Relaxed surfaces of TlAgUS3 (Cmcm)

Miller indices refer to the conventional cell with roughly a = 4.1 Å, b = 13.8 Å, c = 10.5 Å. A slab's termination, or an adsorbate's site, needn't be the most stable one. Unless it was free, the lattice is the bulk crystal's, which may come from another functional.

A (025) slab (12 Ag, 36 S, 12 Tl and 12 U atoms, net moment 24 μB), relaxed in r2SCAN+rVV10 with the first 41 atoms held:
72
Lattice="4.1077 0 0 2.0538 35.3277 0 0 0 31.4872" pbc="T T F"
S 2.054 17.675 12.226
U 4.108 9.716 12.499
S 2.054 1.756 12.772
Tl 4.108 19.945 12.936
Ag 4.108 3.31 13.258
S 4.108 28.819 13.308
S 2.054 11.29 13.35
U 2.054 30.597 13.506
S 4.108 14.577 13.662
S 4.108 32.376 13.704
Ag 2.054 22.557 13.754
Tl 2.054 5.922 14.076
S 4.108 24.11 14.24
U 2.054 16.151 14.513
S 4.108 8.191 14.786
Tl 2.054 26.379 14.951
Ag 2.054 9.745 15.273
S 2.054 35.253 15.322
S 4.108 17.725 15.365
U 2.054 1.704 15.521
S 4.108 3.483 15.719
S 2.054 21.011 15.676
Ag 4.108 28.992 15.768
Tl 4.108 12.357 16.091
S 2.054 30.545 16.255
U 4.108 22.586 16.528
S 2.054 14.626 16.801
Tl 4.108 32.814 16.965
S 2.054 6.361 17.337
Ag 4.108 16.179 17.287
S 2.054 24.16 17.379
U 4.108 8.139 17.535
S 2.054 9.918 17.733
S 4.108 27.446 17.691
Ag 4.108 0.099 17.783
Tl 2.054 18.792 18.105
S 2.054 1.652 18.269
U 2.054 29.02 18.542
S 4.108 21.061 18.816
Tl 4.108 3.921 18.98
Ag 2.054 22.614 19.302
Ag 4.107 3.517 7.913
S 2.054 4.827 8.236
Tl 4.108 6.858 9.244
S 4.107 1.692 9.619
Ag 2.054 9.983 9.93
S 4.108 11.285 10.277
U 2.052 3.223 10.422
S 4.106 4.823 11.331
Tl 2.054 13.358 11.284
S 2.054 8.145 11.634
Ag 4.108 16.383 11.924
Tl 2.05 34.663 12.388
S 4.1 30.594 19.42
U 2.054 14.532 19.466
S 4.108 12.891 19.592
S 2.056 33.924 19.73
S 4.108 16.298 19.772
Tl 4.111 25.163 20.425
U 2.056 0.178 20.624
S 2.06 27.493 20.834
S 4.109 1.751 21.402
Ag 4.107 29.113 21.385
U 4.108 20.906 21.463
S 2.054 19.261 21.558
S 2.054 22.666 21.806
Tl 2.054 31.844 21.991
S 4.109 33.978 22.841
Ag 2.055 35.278 23.15
U 2.056 27.387 23.476
S 4.11 25.718 23.557
S 4.11 29.123 23.865

A (025) slab (12 Ag, 36 S, 12 Tl and 12 U atoms, net moment 24 μB), relaxed in r2SCAN+rVV10 with the first 41 atoms held:
72
Lattice="4.1077 0 0 2.0538 35.3277 0 0 0 31.4872" pbc="T T F"
S 2.054 17.675 12.226
U 4.108 9.716 12.499
S 2.054 1.756 12.772
Tl 4.108 19.945 12.936
Ag 4.108 3.31 13.258
S 4.108 28.819 13.308
S 2.054 11.29 13.35
U 2.054 30.597 13.506
S 4.108 14.577 13.662
S 4.108 32.376 13.704
Ag 2.054 22.557 13.754
Tl 2.054 5.922 14.076
S 4.108 24.11 14.24
U 2.054 16.151 14.513
S 4.108 8.191 14.786
Tl 2.054 26.379 14.951
Ag 2.054 9.745 15.273
S 2.054 35.253 15.322
S 4.108 17.725 15.365
U 2.054 1.704 15.521
S 4.108 3.483 15.719
S 2.054 21.011 15.676
Ag 4.108 28.992 15.768
Tl 4.108 12.357 16.091
S 2.054 30.545 16.255
U 4.108 22.586 16.528
S 2.054 14.626 16.801
Tl 4.108 32.814 16.965
S 2.054 6.361 17.337
Ag 4.108 16.179 17.287
S 2.054 24.16 17.379
U 4.108 8.139 17.535
S 2.054 9.918 17.733
S 4.108 27.446 17.691
Ag 4.108 0.099 17.783
Tl 2.054 18.792 18.105
S 2.054 1.652 18.269
U 2.054 29.02 18.542
S 4.108 21.061 18.816
Tl 4.108 3.921 18.98
Ag 2.054 22.614 19.302
Ag 4.11 3.525 7.92
S 2.057 4.815 8.259
Tl 4.11 6.913 9.29
S 4.108 1.687 9.621
Ag 2.061 9.986 9.935
S 4.115 11.288 10.262
U 2.053 3.214 10.424
S 4.107 4.8 11.319
Tl 2.06 13.357 11.273
S 2.051 8.113 11.619
Ag 4.108 16.38 11.918
Tl 2.051 34.682 12.381
S 4.114 30.603 19.409
U 2.053 14.54 19.464
S 4.107 12.899 19.606
S 2.055 33.936 19.738
S 4.107 16.31 19.77
Tl 4.106 25.152 20.506
U 2.055 0.185 20.617
S 2.05 27.508 20.84
S 4.109 1.752 21.4
Ag 4.112 29.121 21.374
U 4.108 20.917 21.471
S 2.054 19.276 21.578
S 2.054 22.688 21.804
Tl 2.055 31.822 22
S 4.105 33.987 22.827
Ag 2.051 35.275 23.146
U 2.055 27.437 23.488
S 4.108 25.762 23.588
S 4.109 29.187 23.854

A (113) slab (10 Ag, 30 S, 10 Tl and 10 U atoms, net moment 20 μB), relaxed in r2SCAN+rVV10 with the first 30 atoms held:
60
Lattice="7.0487 0 0 3.5907 15.8233 0 0 0 30.4284" pbc="T T F"
U 5.852 4.114 12.147
Tl 3.438 8.021 12.19
S 9.327 11.416 12.234
S 3.573 2.803 12.861
Ag 7.269 7.152 12.969
S 8.984 15.082 12.952
U 7.049 10.562 13.458
Ag 6.828 13.971 13.947
S 5.114 6.041 13.963
S 6.934 2.497 14.054
S 4.77 9.707 14.682
Tl 3.611 13.102 14.725
U 4.655 1.186 14.768
Tl 2.241 5.094 14.811
S 8.131 8.488 14.855
S 5.967 15.699 15.483
Ag 6.072 4.224 15.59
S 7.787 12.154 15.574
U 5.852 7.634 16.079
S 3.917 3.114 16.584
Ag 5.631 11.044 16.568
S 9.327 15.393 16.675
S 3.573 6.78 17.303
Tl 2.414 10.174 17.346
Tl 1.044 2.166 17.433
U 7.049 14.082 17.39
S 6.934 5.561 17.476
S 4.77 12.771 18.104
Ag 4.875 1.297 18.211
S 6.59 9.227 18.195
S 7.915 5.421 7.727
S 7.566 12.075 8.839
Ag 6.349 3.983 8.87
S 2.455 8.175 9.338
Tl 2.519 3.596 9.383
U 7.278 6.994 9.632
Tl 4.866 11.169 9.598
S 6.783 15.381 9.814
Ag 8.444 10.195 10.191
S 4.944 5.696 10.264
S 6.602 2.219 10.504
U 8.044 13.457 10.885
Ag 4.466 1.106 11.215
S 6.297 8.991 11.366
S 8.199 5.364 11.565
Tl 1.339 0.354 12.066
S 5.854 12.608 12.138
U 4.656 4.63 18.624
Ag 4.212 8.334 19.053
S 2.641 0.255 19.19
S 8.113 12.572 19.425
Tl 8.478 6.931 19.761
Tl 10.407 14.971 19.805
U 5.878 11.132 19.872
S 5.824 2.611 20.098
S 2.595 4.25 20.283
S 3.768 9.95 20.76
Ag 7.554 14.418 20.874
U 3.482 1.884 21.132
S 4.339 0.084 22.696
